Relaxed structures: Fm-3m Au(111) on R-3m AgScO2(0001)

8 cells of Au(111) on 6 of AgScO2(0001), with [10-1] along [1-100]; the film is strained by −4.7% and −4.7% in the plane and +6.2% along its normal. The learned potential PET-MAD placed the film on the substrate, for up to three pairs of terminations. DFT then relaxed up to 6 Å on each side of the interface, with the rest of the substrate held and the rest of the film rigid, and the same atoms of each slab alone.

The interface (Ag18Au40O36Sc18), relaxed in r2SCAN+rVV10:
112
Lattice="-4.7991 -2.7708 0 4.7991 -8.3122 0 0 0 43.2" pbc="T T F"
Ag 0.099 -9.171 6.652
Ag -1.501 -6.401 6.652
Ag -3.1 -3.63 6.652
O 0.014 -11.069 8.046
O -1.586 -8.298 8.046
O -3.185 -5.528 8.046
O 1.587 -8.313 8.126
O -0.013 -5.542 8.126
O -1.613 -2.772 8.126
Sc 3.18 -7.393 9.059
Sc 1.581 -4.622 9.059
Sc -0.019 -1.852 9.059
Sc 1.617 -10.142 9.182
Sc 0.018 -7.371 9.182
Sc -1.582 -4.601 9.182
O -0.027 -9.247 10.147
O 3.223 -9.218 10.137
O -1.627 -6.477 10.147
O 1.623 -6.447 10.137
O -3.227 -3.706 10.147
O 0.023 -3.676 10.137
Ag 0 -9.236 12.199
Ag -1.6 -6.465 12.199
Ag 1.6 -6.465 12.199
Ag -3.199 -3.694 12.199
Ag 0 -3.694 12.199
Ag -1.6 -0.924 12.199
O 0 -9.236 14.266
O -1.6 -6.465 14.266
O 1.6 -6.465 14.266
O -3.199 -3.694 14.266
O 0 -3.694 14.266
O -1.6 -0.924 14.266
Sc 1.6 -8.312 15.295
Sc 0 -5.542 15.295
Sc 3.199 -5.542 15.295
Sc -1.6 -2.771 15.295
Sc 1.6 -2.771 15.295
Sc 0 0 15.295
O 0 -7.389 16.323
O 3.199 -7.389 16.323
O -1.6 -4.618 16.323
O 1.6 -4.618 16.323
O -3.199 -1.847 16.323
O 0 -1.847 16.323
Ag 0 -7.389 18.39
Ag 3.199 -7.389 18.39
Ag -1.6 -4.618 18.39
Ag 1.6 -4.618 18.39
Ag -3.199 -1.847 18.39
Ag 0 -1.847 18.39
O -0.009 -7.405 20.446
O 3.218 -7.389 20.446
O -1.623 -4.621 20.442
O 1.606 -4.614 20.433
O 0.003 -1.832 20.45
O -3.214 -1.856 20.467
Sc -1.588 -6.47 21.45
Sc 1.599 -6.489 21.427
Sc -0.014 -3.673 21.424
Sc -1.605 -0.948 21.52
Sc 0.022 -9.235 21.554
Sc -3.233 -3.674 21.553
O 1.63 -8.279 22.501
O 4.754 -8.296 22.536
O -3.175 -5.572 22.528
O -0.002 -5.513 22.497
O 3.16 -5.548 22.524
O -1.591 -2.825 22.505
Ag 3.158 -7.473 24.04
Ag 1.601 -4.62 24.049
Ag -1.536 -4.551 24.051
Au 0.021 -1.863 26.068
Au 0.034 -10.182 26.217
Au 0.028 -7.415 26.151
Au 2.418 -8.817 26.303
Au -2.361 -6.012 26.31
Au 2.424 -6.033 26.311
Au -2.394 -3.234 26.291
Au 0.028 -4.622 26.36
Au 1.596 -10.157 28.794
Au -0.794 -8.769 28.827
Au 1.596 -7.386 28.84
Au -0.798 -5.999 28.844
Au -3.206 -4.613 28.823
Au 1.605 -4.613 28.828
Au -0.799 -3.219 28.838
Au -0.795 -0.462 28.827
Au 0.732 -8.654 31.331
Au -1.667 -7.269 31.331
Au 3.132 -7.269 31.331
Au 0.732 -5.883 31.331
Au -1.667 -4.498 31.331
Au -4.067 -3.112 31.331
Au 0.732 -3.112 31.331
Au -1.667 -1.727 31.331
Au -0.066 -10.045 33.869
Au 2.333 -8.66 33.869
Au -0.066 -7.274 33.869
Au -2.466 -5.889 33.869
Au 2.333 -5.889 33.869
Au -0.066 -4.504 33.869
Au -2.466 -3.118 33.869
Au -0.066 -1.733 33.869
Au 1.536 -10.044 36.47
Au -0.864 -8.659 36.47
Au 3.935 -8.659 36.47
Au 1.536 -7.273 36.47
Au -0.864 -5.888 36.47
Au -3.263 -4.503 36.47
Au 1.536 -4.503 36.47
Au -0.864 -3.117 36.47

The strained slab of Fm-3m Au(111) alone (Au40), relaxed in r2SCAN+rVV10:
40
Lattice="-4.7991 -2.7708 0 4.7991 -8.3122 0 0 0 24" pbc="T T F"
Au 0.008 -10.182 6.891
Au 2.408 -8.796 6.895
Au 0.009 -7.411 6.895
Au -2.391 -6.026 6.897
Au 2.408 -6.026 6.897
Au 0.009 -4.64 6.9
Au -2.391 -3.255 6.896
Au 0.008 -1.869 6.894
Au -0.783 -8.817 9.5
Au 1.617 -7.432 9.5
Au -0.783 -6.046 9.5
Au -3.183 -4.66 9.5
Au 1.617 -4.661 9.502
Au -0.783 -3.275 9.501
Au -3.183 -1.89 9.499
Au -0.783 -0.504 9.499
Au 0.81 -8.803 12.011
Au -1.589 -7.417 12.011
Au 3.21 -7.417 12.011
Au 0.81 -6.032 12.011
Au -1.589 -4.647 12.011
Au -3.989 -3.261 12.011
Au 0.81 -3.261 12.011
Au -1.589 -1.876 12.011
Au 0.012 -10.194 14.549
Au 2.412 -8.809 14.549
Au 0.012 -7.423 14.549
Au -2.388 -6.038 14.549
Au 2.412 -6.038 14.549
Au 0.012 -4.653 14.549
Au -2.387 -3.267 14.549
Au 0.012 -1.882 14.549
Au -0.786 -8.808 17.151
Au 1.614 -7.422 17.151
Au -0.786 -6.037 17.151
Au -3.185 -4.652 17.151
Au 1.614 -4.652 17.151
Au -0.786 -3.266 17.151
Au -3.185 -1.881 17.151
Au -0.786 -0.495 17.151
